Relaxed structures: I4/mmm In(001) on I4/m Nb4N5(100)

8 cells of In(001) on 3 of Nb4N5(100), with [100] along [010]; the film is strained by +3.8% and −3.0% in the plane and −0.3% along its normal. The learned potential PET-MAD placed the film on the substrate, for up to three pairs of terminations. DFT then relaxed up to 6 Å on each side of the interface, with the rest of the substrate held and the rest of the film rigid, and the same atoms of each slab alone.

The interface (In40N60Nb48), relaxed in r2SCAN+rVV10:
148
Lattice="0 6.8657 0 -12.8255 0 0 0 0 38.4" pbc="T T F"
N -12.82 0.243 6.926
N -8.545 0.243 6.926
N -4.27 0.243 6.926
N -10.686 2.215 7.542
N -6.411 2.215 7.542
N -2.136 2.215 7.542
Nb -12.824 2.068 7.648
Nb -8.549 2.068 7.648
Nb -4.274 2.068 7.648
N -12.82 4.16 7.955
N -8.545 4.16 7.955
N -4.27 4.16 7.955
Nb -10.685 4.11 8.401
Nb -6.41 4.11 8.401
Nb -2.135 4.11 8.401
Nb -12.822 6.165 8.49
Nb -8.547 6.165 8.49
Nb -4.272 6.165 8.49
N -10.685 6.191 8.877
N -6.41 6.191 8.877
N -2.135 6.191 8.877
N -12.822 1.345 9.502
N -8.547 1.345 9.502
N -4.272 1.345 9.502
Nb -10.685 1.403 9.557
Nb -6.41 1.403 9.557
Nb -2.135 1.403 9.557
N -10.688 3.462 10.196
N -6.412 3.462 10.196
N -2.137 3.462 10.196
N -8.55 5.558 10.854
N -4.275 5.558 10.854
N 0 5.558 10.854
Nb -10.686 5.507 10.993
Nb -6.411 5.507 10.993
Nb -2.135 5.507 10.993
N -10.688 0.639 11.663
N -6.413 0.639 11.663
N -2.138 0.639 11.663
Nb -8.55 0.711 11.668
Nb -4.275 0.711 11.668
Nb 0.001 0.711 11.668
Nb -10.688 2.712 12.16
Nb -6.413 2.712 12.16
Nb -2.138 2.712 12.16
N -8.55 2.798 12.321
N -4.275 2.798 12.321
N 0 2.798 12.321
Nb -8.55 4.917 12.923
Nb -4.275 4.917 12.923
Nb 0 4.917 12.923
N -10.688 4.756 13.009
N -6.413 4.756 13.009
N -2.138 4.756 13.009
N -8.55 0 13.644
N -4.275 0 13.644
N 0 0 13.644
N -10.688 2.109 14.279
N -6.413 2.109 14.279
N -2.138 2.109 14.279
Nb -8.55 1.949 14.365
Nb -4.275 1.949 14.365
Nb 0 1.949 14.365
N -8.552 4.06 15.003
N -4.271 4.057 15.005
N -0.002 4.056 15.008
Nb -2.135 4.149 15.145
Nb -10.693 4.157 15.136
Nb -6.409 4.157 15.117
Nb -12.823 6.141 15.589
Nb -8.541 6.146 15.591
Nb -4.285 6.138 15.599
N -10.68 6.244 15.704
N -6.419 6.246 15.697
N -2.14 6.237 15.726
N -8.551 1.292 16.42
N -4.271 1.286 16.428
N -0.002 1.288 16.421
Nb -10.691 1.417 16.369
Nb -6.414 1.45 16.375
Nb -2.133 1.434 16.389
N -10.688 3.436 17.082
N -6.419 3.434 17.071
N -2.132 3.451 17.095
Nb -10.721 5.423 17.798
Nb -6.393 5.398 17.777
Nb -2.13 5.436 17.837
N -8.553 5.581 17.785
N -4.263 5.561 17.767
N -0.013 5.579 17.787
N -6.412 0.64 18.437
N -10.671 0.635 18.469
N -2.144 0.64 18.489
Nb -12.818 0.823 18.497
Nb -8.541 0.833 18.494
Nb -4.284 0.823 18.499
Nb -10.707 2.76 18.957
Nb -6.4 2.765 18.983
Nb -2.127 2.753 18.983
N -4.262 2.711 19.238
N -8.56 2.714 19.27
N 0.001 2.727 19.284
Nb -12.759 4.703 19.712
Nb -8.551 4.692 19.669
Nb -4.361 4.699 19.668
N -10.659 4.721 19.827
N -2.137 4.718 19.839
N -6.45 4.765 19.811
In -7.992 0.222 21.484
In -12.645 0.271 21.499
In -4.923 6.859 21.568
In -5.827 2.924 22.129
In -2.45 1.604 22.157
In -2.577 4.727 22.189
In -10.313 1.711 22.551
In -12.065 4.299 22.656
In -8.931 4.401 22.686
In -0.99 6.439 24.414
In -7.215 6.513 24.382
In -4.12 6.367 24.516
In -0.851 2.816 24.625
In -4.076 2.921 24.575
In -10.573 6.344 24.566
In -7.437 2.846 24.701
In -12.131 1.209 26.863
In -8.925 1.209 26.863
In -5.718 1.209 26.863
In -2.512 1.209 26.863
In -12.131 4.642 26.863
In -8.925 4.642 26.863
In -5.718 4.642 26.863
In -2.512 4.642 26.863
In -10.527 2.92 29.213
In -7.32 2.92 29.213
In -4.114 2.92 29.213
In -0.908 2.92 29.213
In -10.527 6.353 29.213
In -7.32 6.353 29.213
In -4.114 6.353 29.213
In -0.908 6.353 29.213
In -12.13 1.208 31.564
In -8.923 1.208 31.564
In -5.717 1.208 31.564
In -2.511 1.208 31.564
In -12.13 4.64 31.564
In -8.923 4.64 31.564
In -5.717 4.64 31.564
In -2.511 4.64 31.564

The strained slab of I4/mmm In(001) alone (In40), relaxed in r2SCAN+rVV10:
40
Lattice="0 6.8657 0 -12.8255 0 0 0 0 22.4" pbc="T T F"
In -12.21 1.026 6.458
In -9.005 1.029 6.459
In -5.797 1.022 6.46
In -2.59 1.007 6.459
In -12.215 4.448 6.458
In -9.009 4.451 6.456
In -5.801 4.461 6.458
In -2.595 4.455 6.458
In -10.596 2.74 8.795
In -7.388 2.746 8.791
In -4.182 2.737 8.786
In -0.979 2.735 8.79
In -10.597 6.171 8.785
In -7.392 6.176 8.789
In -4.184 6.168 8.796
In -0.974 6.168 8.792
In -12.154 1.04 11.196
In -8.948 1.04 11.196
In -5.742 1.04 11.196
In -2.535 1.04 11.196
In -12.154 4.473 11.196
In -8.948 4.473 11.196
In -5.742 4.473 11.196
In -2.535 4.473 11.196
In -10.55 2.751 13.545
In -7.344 2.751 13.545
In -4.137 2.751 13.545
In -0.931 2.751 13.545
In -10.55 6.184 13.545
In -7.344 6.184 13.545
In -4.137 6.184 13.545
In -0.931 6.184 13.545
In -12.153 1.039 15.896
In -8.947 1.039 15.896
In -5.74 1.039 15.896
In -2.534 1.039 15.896
In -12.153 4.472 15.896
In -8.947 4.472 15.896
In -5.74 4.472 15.896
In -2.534 4.472 15.896

The interface (In40N60Nb48), relaxed in r2SCAN+rVV10:
148
Lattice="0 6.8657 0 -12.8255 0 0 0 0 38.4" pbc="T T F"
N -10.688 6.238 6.936
N -6.413 6.238 6.936
N -2.137 6.238 6.936
Nb -12.823 6.29 7.147
Nb -8.548 6.29 7.147
Nb -4.272 6.29 7.147
N -8.551 1.339 7.604
N -4.276 1.339 7.604
N -0.001 1.339 7.604
Nb -10.692 1.422 7.81
Nb -6.417 1.422 7.81
Nb -2.141 1.422 7.81
N -10.688 3.395 8.28
N -6.413 3.395 8.28
N -2.137 3.395 8.28
Nb -10.688 5.21 8.877
Nb -6.413 5.21 8.877
Nb -2.138 5.21 8.877
N -8.55 5.497 8.948
N -4.274 5.497 8.948
N 0.001 5.497 8.948
N -10.688 0.629 9.665
N -6.413 0.629 9.665
N -2.138 0.629 9.665
Nb -8.549 0.752 9.776
Nb -4.274 0.752 9.776
Nb 0.001 0.752 9.776
Nb -10.685 2.722 10.347
Nb -6.41 2.722 10.347
Nb -2.135 2.722 10.347
N -8.549 2.795 10.45
N -4.274 2.795 10.45
N 0.001 2.795 10.45
N -10.687 4.788 11.044
N -6.412 4.788 11.044
N -2.137 4.788 11.044
Nb -8.551 4.924 11.023
Nb -4.276 4.924 11.023
Nb -0.001 4.924 11.023
N -8.553 0.005 11.763
N -4.278 0.005 11.763
N -0.003 0.005 11.763
N -10.688 2.109 12.386
N -6.413 2.109 12.386
N -2.138 2.109 12.386
Nb -8.55 1.949 12.471
Nb -4.275 1.949 12.471
Nb 0 1.949 12.471
N -8.55 4.068 13.074
N -4.275 4.068 13.074
N 0 4.068 13.074
Nb -10.688 4.154 13.235
Nb -6.413 4.154 13.235
Nb -2.138 4.154 13.235
Nb -8.55 6.145 13.699
Nb -4.275 6.145 13.699
Nb 0 6.145 13.699
N -10.688 6.231 13.86
N -6.413 6.231 13.86
N -2.138 6.231 13.86
N -8.55 1.323 14.548
N -4.275 1.323 14.548
N 0 1.323 14.548
Nb -10.688 1.484 14.462
Nb -6.413 1.484 14.462
Nb -2.138 1.484 14.462
N -10.686 3.44 15.172
N -6.415 3.44 15.172
N -2.138 3.429 15.182
N -8.55 5.518 15.835
N -4.27 5.533 15.849
N -0.005 5.533 15.848
Nb -10.696 5.431 15.916
Nb -6.404 5.431 15.916
Nb -2.138 5.404 15.912
N -10.693 0.66 16.506
N -6.408 0.66 16.506
N -2.138 0.662 16.502
Nb -8.55 0.697 16.683
Nb -4.27 0.716 16.714
Nb -0.006 0.716 16.714
Nb -10.715 2.694 17.128
Nb -6.386 2.694 17.128
Nb -2.137 2.675 17.2
N -12.813 2.839 17.297
N -8.55 2.797 17.336
N -4.288 2.839 17.297
N -10.688 4.778 17.976
N -6.413 4.778 17.976
N -2.138 4.751 18.033
Nb -8.55 5.043 17.981
Nb -12.818 5.082 17.982
Nb -4.283 5.083 17.982
N -4.274 0 18.729
N -0.001 0 18.729
N -8.55 6.83 18.701
Nb -8.55 1.867 19.196
Nb -4.159 2.019 19.259
N -2.138 1.968 19.335
Nb -0.116 2.019 19.259
N -10.644 2.147 19.273
N -6.457 2.147 19.273
Nb -10.654 4.023 19.859
Nb -6.446 4.023 19.859
Nb -2.138 4.029 19.928
N -8.55 4.064 19.927
N -12.754 4.118 19.959
N -4.346 4.119 19.96
In -4.133 6.223 21.142
In -0.144 6.224 21.14
In -10.085 5.953 22.221
In -7.02 5.954 22.217
In -3.702 2.208 22.395
In -0.567 2.208 22.395
In -6.954 2.348 22.454
In -10.143 2.353 22.456
In -2.136 4.864 23.127
In -11.928 4.2 24.404
In -5.169 4.2 24.4
In -11.778 0.538 24.518
In -5.319 0.537 24.517
In -8.546 4.2 24.519
In -2.136 0.632 24.56
In -8.549 0.676 24.663
In -10.151 2.345 26.86
In -6.944 2.345 26.86
In -3.738 2.345 26.86
In -0.532 2.345 26.86
In -10.151 5.778 26.86
In -6.944 5.778 26.86
In -3.738 5.778 26.86
In -0.532 5.778 26.86
In -11.753 0.623 29.21
In -8.546 0.623 29.21
In -5.34 0.623 29.21
In -2.134 0.623 29.21
In -11.753 4.056 29.21
In -8.546 4.056 29.21
In -5.34 4.056 29.21
In -2.134 4.056 29.21
In -10.149 2.344 31.56
In -6.943 2.344 31.56
In -3.737 2.344 31.56
In -0.53 2.344 31.56
In -10.149 5.777 31.56
In -6.943 5.777 31.56
In -3.737 5.777 31.56
In -0.53 5.777 31.56

The interface (In40N60Nb48), relaxed in r2SCAN+rVV10:
148
Lattice="0 6.8657 0 -12.8255 0 0 0 0 38.4" pbc="T T F"
N -10.683 2.17 7.107
N -6.408 2.17 7.107
N -2.133 2.17 7.107
Nb -12.82 2.217 7.33
Nb -8.544 2.217 7.33
Nb -4.269 2.217 7.33
N -12.82 4.155 7.713
N -8.545 4.155 7.713
N -4.269 4.155 7.713
Nb -10.684 4.077 8.065
Nb -6.409 4.077 8.065
Nb -2.133 4.077 8.065
N -10.684 6.172 8.411
N -6.408 6.172 8.411
N -2.133 6.172 8.411
Nb -12.821 6.048 8.621
Nb -8.546 6.048 8.621
Nb -4.271 6.048 8.621
Nb -10.684 1.344 9.161
Nb -6.409 1.344 9.161
Nb -2.134 1.344 9.161
N -12.82 1.389 9.152
N -8.545 1.389 9.152
N -4.269 1.389 9.152
N -10.686 3.418 9.876
N -6.411 3.418 9.876
N -2.136 3.418 9.876
N -12.823 5.466 10.515
N -8.548 5.466 10.515
N -4.272 5.466 10.515
Nb -10.685 5.496 10.621
Nb -6.41 5.496 10.621
Nb -2.135 5.496 10.621
N -10.687 0.649 11.278
N -6.412 0.649 11.278
N -2.137 0.649 11.278
Nb -8.55 0.708 11.296
Nb -4.274 0.708 11.296
Nb 0.001 0.708 11.296
Nb -10.685 2.699 11.831
Nb -6.41 2.699 11.831
Nb -2.135 2.699 11.831
N -8.549 2.772 11.976
N -4.274 2.772 11.976
N 0.001 2.772 11.976
Nb -8.55 4.917 12.57
Nb -4.275 4.917 12.57
Nb 0 4.917 12.57
N -10.688 4.756 12.656
N -6.413 4.756 12.656
N -2.138 4.756 12.656
N -8.55 0 13.291
N -4.275 0 13.291
N 0 0 13.291
N -10.688 2.109 13.926
N -6.413 2.109 13.926
N -2.138 2.109 13.926
Nb -8.55 1.949 14.011
Nb -4.275 1.949 14.011
Nb 0 1.949 14.011
N -8.55 4.068 14.614
N -4.275 4.068 14.614
N 0 4.068 14.614
Nb -10.689 4.17 14.793
Nb -6.412 4.17 14.791
Nb -2.137 4.169 14.795
Nb -0.002 6.148 15.244
Nb -8.55 6.15 15.248
Nb -4.28 6.15 15.247
N -10.688 6.228 15.342
N -2.142 6.228 15.348
N -6.415 6.226 15.366
Nb -10.692 1.386 15.965
Nb -6.412 1.407 15.987
Nb -2.134 1.389 15.97
N -8.551 1.294 16.096
N -4.275 1.293 16.1
N -0.001 1.291 16.088
N -10.692 3.428 16.725
N -6.415 3.421 16.728
N -2.135 3.427 16.729
N -8.548 5.548 17.429
N -4.28 5.546 17.432
N -0.004 5.549 17.426
Nb -6.41 5.414 17.469
Nb -10.694 5.466 17.464
Nb -2.136 5.46 17.47
N -10.691 0.666 18.076
N -6.414 0.66 18.073
N -2.141 0.664 18.083
Nb -8.553 0.746 18.337
Nb -4.278 0.748 18.34
Nb -0.003 0.726 18.38
Nb -10.683 2.775 18.563
Nb -6.417 2.78 18.609
Nb -2.145 2.774 18.573
N -8.556 2.74 18.869
N -4.277 2.736 18.863
N -0.001 2.729 18.88
Nb -12.821 4.756 19.387
Nb -8.586 4.763 19.373
Nb -4.253 4.755 19.377
N -10.698 4.69 19.476
N -6.42 4.707 19.525
N -2.128 4.694 19.483
N -12.82 6.7 20.013
N -8.503 6.726 20.04
N -4.339 6.723 20.054
In -6.387 0.203 21.276
In -2.975 0.384 21.821
In -9.702 0.501 21.887
In -6.317 3.418 21.93
In -12.749 0.45 22.14
In -3.13 3.557 22.098
In -12.747 3.604 22.244
In -9.499 3.635 22.184
In -7.726 5.8 23.874
In -4.788 1.546 24.133
In -4.693 5.234 24.228
In -11.031 5.555 24.281
In -1.505 5.592 24.268
In -7.878 2.117 24.406
In -11.139 2.174 24.522
In -1.624 2.191 24.513
In -12.799 0.409 26.764
In -9.592 0.409 26.764
In -6.386 0.409 26.764
In -3.18 0.409 26.764
In -12.799 3.842 26.764
In -9.592 3.842 26.764
In -6.386 3.842 26.764
In -3.18 3.842 26.764
In -11.195 2.121 29.114
In -7.988 2.121 29.114
In -4.782 2.121 29.114
In -1.575 2.121 29.114
In -11.195 5.553 29.114
In -7.988 5.553 29.114
In -4.782 5.553 29.114
In -1.575 5.553 29.114
In -12.797 0.408 31.464
In -9.591 0.408 31.464
In -6.385 0.408 31.464
In -3.178 0.408 31.464
In -12.797 3.841 31.464
In -9.591 3.841 31.464
In -6.385 3.841 31.464
In -3.178 3.841 31.464
